Relaxed structures: Ag5FBr4

Hydrostatic pressure was applied to Ag5FBr4. The atoms and the lattice relaxed at each pressure.

Ag5FBr4 (I4/mmm), at 1.5 GPa, relaxed in PBEsol (ABINIT):
{"group": "I4/mmm", "cell": {"a": 9.024, "c": 5.398}, "sites": [["Ag", "2a", 0, 0, 0], ["Ag", "8j", 0, 0.2653, 0.5], ["Br", "8i", 0, 0.2955, 0], ["F", "2b", 0, 0, 0.5]]}

Ag5FBr4 (I4/mmm), at 1.5 GPa, relaxed in r2SCAN (VASP):
{"group": "I4/mmm", "cell": {"a": 9.182, "c": 5.447}, "sites": [["Ag", "2a", 0, 0, 0], ["Ag", "8j", 0, 0.2626, 0.5], ["Br", "8i", 0, 0.2949, 0], ["F", "2b", 0, 0, 0.5]]}

Ag5FBr4 (I4/mmm), at 3 GPa, relaxed in PBEsol (ABINIT):
{"group": "I4/mmm", "cell": {"a": 8.939, "c": 5.367}, "sites": [["Ag", "2a", 0, 0, 0], ["Ag", "8j", 0, 0.2647, 0.5], ["Br", "8i", 0, 0.2959, 0], ["F", "2b", 0, 0, 0.5]]}

Ag5FBr4 (I4/mmm), at 3 GPa, relaxed in r2SCAN (VASP):
{"group": "I4/mmm", "cell": {"a": 9.084, "c": 5.417}, "sites": [["Ag", "2a", 0, 0, 0], ["Ag", "8j", 0, 0.2624, 0.5], ["Br", "8i", 0, 0.2954, 0], ["F", "2b", 0, 0, 0.5]]}

Ag5FBr4 (I4/mmm), at 6 GPa, relaxed in PBEsol (ABINIT):
{"group": "I4/mmm", "cell": {"a": 8.801, "c": 5.311}, "sites": [["Ag", "2a", 0, 0, 0], ["Ag", "8j", 0, 0.2639, 0.5], ["Br", "8i", 0, 0.2965, 0], ["F", "2b", 0, 0, 0.5]]}

Ag5FBr4 (I4/mmm), at 6 GPa, relaxed in r2SCAN (VASP):
{"group": "I4/mmm", "cell": {"a": 8.93, "c": 5.36}, "sites": [["Ag", "2a", 0, 0, 0], ["Ag", "8j", 0, 0.2621, 0.5], ["Br", "8i", 0, 0.2961, 0], ["F", "2b", 0, 0, 0.5]]}
